Relaxed crystal structures

CsKLu2O4 (P2/m), relaxed in r2SCAN+rVV10:
{"group": "P2/m", "cell": {"a": 5.868, "b": 3.409, "c": 6.842, "beta": 107.18}, "sites": [["Lu", "1a", 0, 0, 0], ["Lu", "1e", 0.5, 0.5, 0], ["Cs", "1f", 0, 0.5, 0.5], ["K", "1g", 0.5, 0, 0.5], ["O", "2m", 0.7229, 0, 0.1681], ["O", "2n", 0.2285, 0.5, 0.1751]]}

CsLiHfO3 (Cmcm), relaxed in r2SCAN+rVV10:
{"group": "Cmcm", "cell": {"a": 5.939, "b": 10.66, "c": 5.853}, "sites": [["Cs", "4c", 0, 0.7284, 0.25], ["Li", "4c", 0, 0.4225, 0.25], ["Hf", "4c", 0, 0.0568, 0.25], ["O", "8e", 0.2273, 0, 0], ["O", "4c", 0, 0.2351, 0.25]]}

CsLuZnO3 (Cmcm), relaxed in r2SCAN+rVV10:
{"group": "Cmcm", "cell": {"a": 5.814, "b": 10.844, "c": 5.896}, "sites": [["Cs", "4c", 0, 0.7422, 0.25], ["Zn", "4c", 0, 0.4342, 0.25], ["Lu", "4c", 0, 0.0677, 0.25], ["O", "8e", 0.2529, 0, 0], ["O", "4c", 0, 0.2561, 0.25]]}

CsLuMgO3 (Cmcm), relaxed in r2SCAN+rVV10:
{"group": "Cmcm", "cell": {"a": 5.831, "b": 10.896, "c": 5.861}, "sites": [["Cs", "4c", 0, 0.7461, 0.25], ["Mg", "4c", 0, 0.4378, 0.25], ["Lu", "4c", 0, 0.0686, 0.25], ["O", "8e", 0.2545, 0, 0], ["O", "4c", 0, 0.2565, 0.25]]}

CsLu2O3(OH) (I4mm), relaxed in r2SCAN+rVV10:
{"group": "I4mm", "cell": {"a": 4.103, "c": 16.332}, "sites": [["Cs", "2a", 0, 0, 0.5], ["H", "2a", 0, 0, 0.02], ["Lu", "2a", 0, 0, 0.2057], ["Lu", "2a", 0, 0, 0.8105], ["O", "2a", 0, 0, 0.084], ["O", "2a", 0, 0, 0.9303], ["O", "4b", 0, 0.5, 0.2569]]}

Cs2HfO3 (Cmcm), relaxed in B3LYP:
{"group": "Cmcm", "cell": {"a": 11.53, "b": 7.89, "c": 5.973}, "sites": [["Cs", "8g", 0.3375, 0.1445, 0.25], ["Hf", "4c", 0, 0.0806, 0.25], ["O", "8e", 0.1152, 0, 0], ["O", "4c", 0, 0.3238, 0.25]]}

Cs2HfO3 (Cmcm), relaxed in r2SCAN+rVV10:
{"group": "Cmcm", "cell": {"a": 12.847, "b": 7.305, "c": 6.41}, "sites": [["Cs", "8g", 0.1584, 0.3056, 0.25], ["Hf", "4c", 0, 0.8384, 0.25], ["O", "4a", 0, 0, 0], ["O", "8g", 0.1234, 0.6932, 0.25]]}

Cs2HfO3 (C2/m), relaxed in r2SCAN+rVV10:
{"group": "C2/m", "cell": {"a": 6.095, "b": 10.521, "c": 7.25, "beta": 106.57}, "sites": [["Hf", "4g", 0, 0.1663, 0], ["Cs", "2b", 0, 0.5, 0], ["Cs", "2c", 0, 0, 0.5], ["Cs", "4h", 0, 0.661, 0.5], ["O", "4i", 0.1278, 0, 0.1685], ["O", "8j", 0.2764, 0.2843, 0.1713]]}
